Relaxed structures from a DFT study of SiF4 adsorbed on TiN(111), with a full layer of O in the places of the next N, and H on one O in three

They can include metastable forms and reference structures, such as a clean host or a free molecule. Learned potentials proposed many of the starting structures, and made any amorphous part.

A slab (F4H4N36O24SiTi48), relaxed in r2SCAN+rVV10 with the first 48 atoms held:
117
Lattice="10.3475 0 0 -5.1737 8.9612 0 0 0 27" pbc="T T F"
O 1.725 0 5
O 6.898 0 5
O -0.862 1.494 5
O 4.311 1.494 5
O 1.725 2.987 5
O 6.898 2.987 5
O -0.862 4.481 5
O 4.311 4.481 5
O -3.449 5.974 5
O 1.725 5.974 5
O -0.862 7.468 5
O 4.311 7.468 5
Ti 3.449 0 5.95
Ti 8.623 0 5.95
Ti 0.862 1.494 5.95
Ti 6.036 1.494 5.95
Ti -1.725 2.987 5.95
Ti 3.449 2.987 5.95
Ti 0.862 4.481 5.95
Ti 6.036 4.481 5.95
Ti -1.725 5.974 5.95
Ti 3.449 5.974 5.95
Ti -4.311 7.468 5.95
Ti 0.862 7.468 5.95
N 0 0 7.17
N 5.174 0 7.17
N 2.587 1.494 7.17
N 7.761 1.494 7.17
N 0 2.987 7.17
N 5.174 2.987 7.17
N -2.587 4.481 7.17
N 2.587 4.481 7.17
N 0 5.974 7.17
N 5.174 5.974 7.17
N -2.587 7.468 7.17
N 2.587 7.468 7.17
Ti 1.725 0 8.389
Ti 6.898 0 8.389
Ti -0.862 1.494 8.389
Ti 4.311 1.494 8.389
Ti 1.725 2.987 8.389
Ti 6.898 2.987 8.389
Ti -0.862 4.481 8.389
Ti 4.311 4.481 8.389
Ti -3.449 5.974 8.389
Ti 1.725 5.974 8.389
Ti -0.862 7.468 8.389
Ti 4.311 7.468 8.389
N 0.861 1.497 9.616
N 6.035 1.498 9.616
N -1.721 2.988 9.616
N 3.453 2.987 9.616
N 0.86 4.477 9.614
N 6.033 4.478 9.614
N -1.727 5.978 9.616
N 3.447 5.978 9.616
N -4.308 7.469 9.616
N 0.867 7.469 9.616
N -1.726 8.958 9.614
N 3.447 8.958 9.613
Ti 5.173 0 10.838
Ti 2.584 1.492 10.839
Ti 7.761 1.492 10.839
Ti 2.588 4.479 10.837
Ti 7.76 4.478 10.837
Ti -0.001 5.974 10.835
Ti 5.172 5.975 10.839
Ti -5.174 8.96 10.838
Ti 0.001 2.988 10.858
Ti 5.175 2.989 10.858
Ti -2.587 7.47 10.858
Ti 2.589 7.471 10.859
N -0.858 1.502 12.068
N 4.316 1.502 12.07
N 1.713 2.988 12.069
N 6.885 2.987 12.071
N -0.856 4.47 12.069
N 4.318 4.47 12.071
N -3.444 5.981 12.067
N 1.729 5.982 12.068
N -0.875 7.468 12.069
N 4.299 7.468 12.069
N -3.443 8.951 12.069
N 1.729 8.951 12.069
Ti 0.901 1.427 13.246
Ti 5.958 7.469 13.245
Ti 3.489 0.071 13.259
Ti 8.662 0.067 13.251
Ti 6.081 1.424 13.253
Ti 3.366 2.985 13.252
Ti 8.542 2.988 13.252
Ti 0.904 4.552 13.258
Ti 6.075 4.555 13.259
Ti -1.684 5.904 13.251
Ti 3.49 5.905 13.251
Ti 0.781 7.469 13.251
O 2.582 1.488 14.275
O 7.763 1.49 14.275
O 2.585 4.478 14.271
O 7.758 4.478 14.27
O -0.002 5.971 14.267
O 5.171 5.975 14.275
O -0.002 8.959 14.27
O 5.172 8.959 14.305
O -0.001 2.991 14.368
O 5.172 2.984 14.384
O -2.584 7.461 14.368
O 2.579 7.462 14.368
H -0.003 2.94 15.33
H 5.169 2.979 15.346
H -2.63 7.477 15.33
H 2.615 7.482 15.33
F -0.012 1.493 16.752
F -3.885 8.204 16.755
F 3.864 8.202 16.751
Si 5.162 8.954 17.189
F 5.159 8.954 18.753

A slab (F4H4N36O24SiTi48), relaxed in rev-vdW-DF2 with the first 48 atoms held:
117
Lattice="10.362 0 0 -5.181 8.9737 0 0 0 27.0378" pbc="T T F"
O 1.727 0 5.007
O 6.908 0 5.007
O -0.863 1.496 5.007
O 4.317 1.496 5.007
O 1.727 2.991 5.007
O 6.908 2.991 5.007
O -0.863 4.487 5.007
O 4.317 4.487 5.007
O -3.454 5.982 5.007
O 1.727 5.982 5.007
O -0.863 7.479 5.007
O 4.317 7.479 5.007
Ti 3.454 0 5.958
Ti 8.635 0 5.958
Ti 0.863 1.496 5.958
Ti 6.045 1.496 5.958
Ti -1.727 2.991 5.958
Ti 3.454 2.991 5.958
Ti 0.863 4.487 5.958
Ti 6.045 4.487 5.958
Ti -1.727 5.982 5.958
Ti 3.454 5.982 5.958
Ti -4.317 7.479 5.958
Ti 0.863 7.479 5.958
N 0 0 7.18
N 5.181 0 7.18
N 2.591 1.496 7.18
N 7.772 1.496 7.18
N 0 2.991 7.18
N 5.181 2.991 7.18
N -2.591 4.487 7.18
N 2.591 4.487 7.18
N 0 5.982 7.18
N 5.181 5.982 7.18
N -2.591 7.479 7.18
N 2.591 7.479 7.18
Ti 1.727 0 8.401
Ti 6.908 0 8.401
Ti -0.863 1.496 8.401
Ti 4.317 1.496 8.401
Ti 1.727 2.991 8.401
Ti 6.908 2.991 8.401
Ti -0.863 4.487 8.401
Ti 4.317 4.487 8.401
Ti -3.454 5.982 8.401
Ti 1.727 5.982 8.401
Ti -0.863 7.479 8.401
Ti 4.317 7.479 8.401
N 0.862 1.5 9.629
N 6.043 1.5 9.63
N -1.723 2.992 9.629
N 3.458 2.992 9.63
N 0.862 4.483 9.627
N 6.042 4.484 9.628
N -1.729 5.987 9.629
N 3.452 5.987 9.629
N -4.313 7.479 9.629
N 0.868 7.479 9.629
N -1.729 8.97 9.627
N 3.452 8.971 9.627
Ti 0 0 10.852
Ti 5.18 0.001 10.853
Ti 2.589 1.495 10.853
Ti 7.772 1.495 10.854
Ti 0.001 2.993 10.873
Ti 5.182 2.994 10.873
Ti 2.592 4.487 10.853
Ti 7.771 4.485 10.853
Ti -0.001 5.983 10.852
Ti 5.18 5.984 10.854
Ti -2.59 7.481 10.873
Ti 2.593 7.481 10.873
N -0.859 1.504 12.082
N 4.322 1.505 12.085
N 1.715 2.993 12.084
N 6.895 2.992 12.086
N -0.857 4.476 12.085
N 4.324 4.476 12.086
N -3.449 5.99 12.083
N 1.732 5.991 12.083
N -0.876 7.479 12.085
N 4.305 7.478 12.084
N -3.447 8.963 12.084
N 1.732 8.964 12.084
Ti 3.494 0.07 13.276
Ti 8.675 0.067 13.268
Ti 0.902 1.429 13.263
Ti 6.088 1.427 13.27
Ti 3.373 2.989 13.27
Ti 8.556 2.992 13.269
Ti 0.905 4.558 13.276
Ti 6.083 4.56 13.276
Ti -1.687 5.914 13.27
Ti 3.494 5.914 13.269
Ti 0.784 7.479 13.27
Ti 5.968 7.48 13.262
O 2.586 1.491 14.301
O 7.774 1.492 14.301
O 2.589 4.484 14.297
O 7.769 4.484 14.297
O -0.001 5.98 14.295
O 5.179 5.984 14.301
O -0.002 8.973 14.297
O 5.179 8.972 14.323
O -0.001 2.994 14.396
O 5.18 2.989 14.41
O -2.588 7.473 14.396
O 2.585 7.474 14.396
H -0.002 2.944 15.369
H 5.176 2.984 15.383
H -2.631 7.491 15.369
H 2.621 7.494 15.369
F -0.012 1.503 16.891
F -3.872 8.224 16.89
F 3.878 8.206 16.89
Si 5.179 8.969 17.348
F 5.179 8.969 18.925

A slab (F4H4N36O24SiTi48), relaxed in vdW-DF2 with the first 48 atoms held:
117
Lattice="10.6041 0 0 -5.3021 9.1834 0 0 0 27.6696" pbc="T T F"
O 1.768 0 5.124
O 7.069 0 5.124
O -0.883 1.531 5.124
O 4.418 1.531 5.124
O 1.768 3.061 5.124
O 7.069 3.061 5.124
O -0.883 4.592 5.124
O 4.418 4.592 5.124
O -3.535 6.122 5.124
O 1.768 6.122 5.124
O -0.883 7.653 5.124
O 4.418 7.653 5.124
Ti 3.534 0 6.098
Ti 8.837 0 6.098
Ti 0.883 1.531 6.098
Ti 6.186 1.531 6.098
Ti -1.768 3.061 6.098
Ti 3.534 3.061 6.098
Ti 0.883 4.592 6.098
Ti 6.186 4.592 6.098
Ti -1.768 6.122 6.098
Ti 3.534 6.122 6.098
Ti -4.418 7.653 6.098
Ti 0.883 7.653 6.098
N 0 0 7.348
N 5.302 0 7.348
N 2.651 1.531 7.348
N 7.953 1.531 7.348
N 0 3.061 7.348
N 5.302 3.061 7.348
N -2.651 4.592 7.348
N 2.651 4.592 7.348
N 0 6.122 7.348
N 5.302 6.122 7.348
N -2.651 7.653 7.348
N 2.651 7.653 7.348
Ti 1.768 0 8.597
Ti 7.069 0 8.597
Ti -0.883 1.531 8.597
Ti 4.418 1.531 8.597
Ti 1.768 3.061 8.597
Ti 7.069 3.061 8.597
Ti -0.883 4.592 8.597
Ti 4.418 4.592 8.597
Ti -3.535 6.122 8.597
Ti 1.768 6.122 8.597
Ti -0.883 7.653 8.597
Ti 4.418 7.653 8.597
N 3.532 9.18 9.85
N 0.882 1.535 9.852
N 6.184 1.536 9.853
N -1.763 3.063 9.852
N 3.54 3.062 9.853
N 0.881 4.588 9.851
N 6.183 4.588 9.851
N -1.769 6.127 9.852
N 3.532 6.127 9.852
N -4.413 7.654 9.852
N 0.889 7.654 9.852
N -1.769 9.179 9.851
Ti 5.302 0 11.098
Ti 2.649 1.529 11.097
Ti 7.954 1.53 11.097
Ti 0.002 3.064 11.132
Ti 5.304 3.064 11.132
Ti 2.652 4.591 11.098
Ti 7.952 4.59 11.098
Ti -0.001 6.122 11.097
Ti 5.301 6.123 11.098
Ti -2.65 7.656 11.132
Ti 2.653 7.656 11.132
Ti -5.302 9.182 11.095
N -0.88 1.538 12.362
N 4.422 1.538 12.366
N 1.758 3.063 12.365
N 7.058 3.061 12.368
N -0.878 4.583 12.367
N 4.424 4.583 12.368
N -3.53 6.128 12.364
N 1.771 6.129 12.365
N -0.894 7.653 12.367
N 4.408 7.653 12.364
N -3.529 9.175 12.364
N 1.771 9.175 12.365
Ti 3.582 0.082 13.589
Ti 8.883 0.079 13.577
Ti 0.929 1.454 13.571
Ti 6.237 1.451 13.582
Ti 3.44 3.059 13.582
Ti 8.744 3.063 13.582
Ti 0.931 4.674 13.59
Ti 6.231 4.678 13.589
Ti -1.72 6.043 13.583
Ti 3.582 6.043 13.582
Ti 0.792 7.654 13.583
Ti 6.097 7.655 13.571
O 5.301 -0.001 14.607
O 2.647 1.526 14.609
O 7.957 1.527 14.609
O 2.65 4.589 14.607
O 7.951 4.59 14.607
O -0.001 6.12 14.605
O 5.3 6.125 14.61
O 5.3 9.182 14.627
O -0.001 3.061 14.711
O 5.301 3.059 14.723
O -2.65 7.649 14.711
O 2.648 7.65 14.711
H -0.003 3.015 15.681
H 5.298 3.055 15.694
H -2.688 7.665 15.681
H 2.681 7.668 15.681
F -0.034 1.514 17.23
F 4.002 8.398 17.229
F -3.977 8.451 17.228
Si 5.299 9.182 17.699
F 5.3 9.181 19.287
